Relaxed point defects in PbSe (Cmcm)

Each is one defect in a periodic cell, named by the atoms that it adds and removes. Nearby atoms may have rearranged, and its site needn't be the most stable one. Unless it was free, the lattice is the bulk crystal's, which may come from another functional.

Na in place of one Pb atom (NaPb23Se24, charge -1), relaxed in r2SCAN+rVV10:
48
Lattice="0 -11.9976 0 -6.414 -5.9988 8.8628 -6.414 -5.9988 -8.8628" pbc="T T T"
Na -6.418 -16.406 -7.767
Se -6.419 -13.501 -7.694
Se -8.513 -16.33 -5.59
Pb -8.515 -13.528 -5.558
Pb -4.339 -13.546 -5.564
Se -6.42 -10.274 -5.559
Se -4.3 -4.344 -5.576
Pb -6.405 -7.474 -5.494
Pb -6.416 -16.422 -3.359
Se -8.562 -19.634 -3.274
Se -6.417 -13.618 -3.278
Pb -8.59 -10.452 -3.3
Pb -4.24 -10.47 -3.316
Se -4.27 -7.656 -3.285
Pb -10.753 -19.585 -1.052
Se -8.558 -16.345 -1.137
Pb -4.25 -13.551 -1.078
Pb -8.583 -13.545 -1.082
Se -10.735 -10.39 -1.111
Se -2.106 -10.402 -1.128
Se -6.415 -10.348 -1.131
Pb -2.083 -7.602 -1.053
Pb -6.418 -7.542 -1.092
Se -4.274 -4.352 -1.143
Se -8.551 -19.656 1.144
Pb -10.758 -16.478 1.079
Pb -6.407 -16.467 1.076
Se -6.41 -13.661 1.145
Se -10.706 -13.643 1.145
Se -2.118 -13.637 1.146
Pb -8.594 -10.465 1.084
Pb -4.22 -10.462 1.092
Se -4.272 -7.654 1.139
Pb -2.059 -4.475 1.064
Se -8.545 -16.366 3.288
Pb -8.578 -13.569 3.316
Pb -4.252 -13.561 3.325
Se -6.413 -10.361 3.281
Se -4.276 -4.362 3.284
Pb -6.422 -7.56 3.351
Pb -6.399 -16.468 5.52
Pb -8.602 -10.493 5.464
Pb -4.22 -10.473 5.46
Se -8.549 -19.671 5.573
Se -6.408 -13.657 5.564
Se -4.272 -7.651 5.575
Se -6.405 -10.325 7.707
Pb -6.428 -7.522 7.745

Na in place of one Pb atom (NaPb23Se24, charge +1), relaxed in r2SCAN+rVV10:
48
Lattice="0 -11.9976 0 -6.414 -5.9988 8.8628 -6.414 -5.9988 -8.8628" pbc="T T T"
Na -6.748 -16.964 -7.99
Se -6.06 -14.154 -7.383
Se -4.83 -15.812 -6.115
Se -8.549 -16.382 -5.556
Se -6.393 -10.363 -5.608
Pb -8.492 -13.584 -5.486
Pb -6.478 -7.572 -5.501
Pb -4.07 -13.117 -5.311
Pb -6.44 -16.381 -3.402
Se -8.559 -19.632 -3.26
Se -6.381 -13.577 -3.267
Pb -8.617 -10.461 -3.31
Pb -4.37 -10.339 -3.23
Se -4.231 -7.538 -3.234
Se -8.507 -16.323 -1.193
Se -10.716 -10.405 -1.171
Se -2.196 -10.423 -1.207
Pb -8.528 -13.503 -1.087
Pb -4.245 -13.53 -1.064
Se -6.465 -10.293 -1.089
Pb -2.19 -7.658 -1.137
Se -4.246 -4.336 -1.128
Pb -10.693 -19.6 -1.039
Pb -6.444 -7.468 -1.046
Pb -6.395 -16.454 1.079
Pb -10.623 -16.339 1.1
Se -6.409 -13.639 1.14
Se -2.093 -13.628 1.142
Se -10.696 -13.536 1.14
Pb -4.306 -10.457 1.117
Pb -8.654 -10.366 1.058
Se -4.242 -7.651 1.14
Pb -2.181 -4.466 1.1
Se -8.552 -19.559 1.152
Se -8.559 -16.349 3.286
Pb -4.277 -13.566 3.335
Pb -8.484 -13.531 3.329
Se -6.443 -10.362 3.286
Pb -6.336 -7.559 3.345
Se -4.274 -4.373 3.283
Pb -4.186 -10.537 5.443
Pb -6.414 -16.497 5.543
Se -6.426 -13.683 5.544
Se -4.228 -7.692 5.544
Se -8.488 -19.693 5.613
Pb -8.427 -10.49 5.628
Se -6.418 -10.464 7.691
Pb -6.308 -7.651 7.721

Na in place of one Pb atom (NaPb23Se24, charge +1), relaxed in HSE06:
48
Lattice="0 -11.9976 0 -6.414 -5.9988 8.8628 -6.414 -5.9988 -8.8628" pbc="T T T"
Na -6.753 -16.95 -7.988
Se -6.038 -14.144 -7.372
Se -4.841 -15.782 -6.121
Se -6.397 -10.367 -5.617
Se -8.55 -16.37 -5.538
Pb -8.487 -13.596 -5.492
Pb -6.48 -7.6 -5.498
Pb -4.071 -13.102 -5.316
Pb -6.444 -16.368 -3.376
Se -8.564 -19.636 -3.251
Se -6.372 -13.585 -3.277
Pb -8.606 -10.448 -3.322
Pb -4.374 -10.337 -3.25
Se -4.228 -7.558 -3.221
Se -8.514 -16.319 -1.188
Se -10.702 -10.396 -1.191
Se -2.211 -10.424 -1.223
Pb -10.7 -19.605 -1.052
Pb -4.246 -13.55 -1.061
Pb -8.519 -13.521 -1.091
Se -6.461 -10.288 -1.102
Pb -2.186 -7.66 -1.146
Se -4.245 -4.328 -1.12
Pb -6.448 -7.476 -1.041
Pb -6.396 -16.44 1.086
Pb -10.631 -16.329 1.117
Se -6.409 -13.64 1.144
Se -10.693 -13.545 1.133
Pb -4.308 -10.449 1.126
Pb -8.643 -10.347 1.05
Se -4.234 -7.658 1.142
Pb -2.17 -4.448 1.097
Se -8.575 -19.565 1.156
Se -2.095 -13.636 1.154
Se -8.568 -16.351 3.269
Pb -8.479 -13.567 3.334
Pb -4.285 -13.578 3.342
Se -6.446 -10.356 3.284
Pb -6.335 -7.569 3.335
Se -4.265 -4.373 3.272
Pb -6.422 -16.471 5.53
Se -6.426 -13.683 5.548
Pb -4.196 -10.534 5.454
Se -4.219 -7.696 5.542
Se -8.494 -19.688 5.612
Pb -8.412 -10.482 5.657
Se -6.416 -10.464 7.697
Pb -6.312 -7.676 7.721

Na in place of one Pb atom (NaPb23Se24, charge -1), relaxed in HSE06:
48
Lattice="0 -11.9976 0 -6.414 -5.9988 8.8628 -6.414 -5.9988 -8.8628" pbc="T T T"
Na -6.416 -16.376 -7.769
Se -6.419 -13.475 -7.692
Se -8.533 -16.323 -5.58
Pb -4.349 -13.555 -5.579
Pb -8.504 -13.537 -5.575
Se -6.414 -10.28 -5.567
Se -4.282 -4.337 -5.567
Pb -6.407 -7.499 -5.484
Pb -6.417 -16.412 -3.359
Se -8.573 -19.64 -3.258
Se -6.416 -13.625 -3.281
Pb -4.249 -10.453 -3.319
Pb -8.574 -10.439 -3.307
Se -4.26 -7.661 -3.273
Se -8.559 -16.34 -1.139
Pb -8.583 -13.557 -1.091
Pb -4.256 -13.559 -1.086
Se -10.716 -10.383 -1.13
Se -2.129 -10.398 -1.143
Se -6.415 -10.347 -1.139
Pb -6.419 -7.563 -1.093
Se -4.27 -4.346 -1.145
Pb -10.764 -19.592 -1.042
Pb -2.074 -7.614 -1.043
Se -8.55 -19.657 1.148
Pb -10.764 -16.466 1.081
Pb -6.409 -16.453 1.086
Se -10.705 -13.652 1.15
Se -6.411 -13.664 1.144
Se -2.12 -13.65 1.147
Pb -8.591 -10.449 1.082
Pb -4.222 -10.448 1.09
Se -4.271 -7.658 1.144
Pb -2.047 -4.468 1.071
Se -8.558 -16.363 3.287
Pb -8.573 -13.585 3.318
Pb -4.26 -13.576 3.327
Se -6.412 -10.361 3.275
Se -4.266 -4.361 3.282
Pb -6.424 -7.577 3.35
Pb -6.401 -16.454 5.518
Pb -8.584 -10.477 5.472
Pb -4.236 -10.462 5.473
Se -8.561 -19.674 5.572
Se -6.408 -13.66 5.576
Se -4.257 -7.653 5.568
Se -6.41 -10.329 7.719
Pb -6.428 -7.546 7.727

Na in place of one Pb atom (NaPb23Se24, atomic moments summing to 0.7 μB), relaxed in HSE06:
48
Lattice="0 -11.9976 0 -6.414 -5.9988 8.8628 -6.414 -5.9988 -8.8628" pbc="T T T"
Na -6.411 -16.333 -7.766
Se -6.402 -13.41 -7.709
Se -8.527 -16.365 -5.601
Pb -8.52 -13.603 -5.558
Se -6.43 -10.284 -5.558
Se -4.291 -4.326 -5.559
Pb -4.325 -13.535 -5.53
Pb -6.394 -7.496 -5.507
Pb -6.422 -16.384 -3.364
Se -8.579 -19.598 -3.259
Se -6.433 -13.591 -3.289
Pb -8.579 -10.423 -3.314
Pb -4.245 -10.437 -3.314
Se -4.273 -7.637 -3.285
Se -4.281 -4.35 -1.166
Pb -10.749 -19.654 -1.058
Se -8.571 -16.349 -1.138
Pb -8.577 -13.553 -1.069
Pb -4.256 -13.564 -1.087
Se -10.736 -10.419 -1.121
Se -2.114 -10.407 -1.145
Se -6.417 -10.341 -1.138
Pb -6.42 -7.552 -1.089
Pb -2.104 -7.625 -1.079
Se -8.569 -19.628 1.136
Pb -10.762 -16.44 1.073
Pb -6.407 -16.443 1.087
Se -6.413 -13.652 1.144
Se -10.703 -13.616 1.14
Se -2.119 -13.645 1.138
Pb -8.603 -10.433 1.084
Pb -4.234 -10.443 1.082
Pb -2.052 -4.477 1.061
Se -4.266 -7.644 1.167
Se -8.546 -16.359 3.276
Pb -8.584 -13.578 3.303
Pb -4.27 -13.587 3.298
Se -6.419 -10.369 3.265
Pb -6.432 -7.583 3.337
Se -4.263 -4.373 3.273
Pb -6.396 -16.457 5.517
Pb -8.595 -10.463 5.475
Pb -4.227 -10.463 5.457
Se -4.24 -7.629 5.535
Se -8.544 -19.656 5.586
Se -6.405 -13.654 5.59
Se -6.397 -10.323 7.693
Pb -6.444 -7.539 7.75
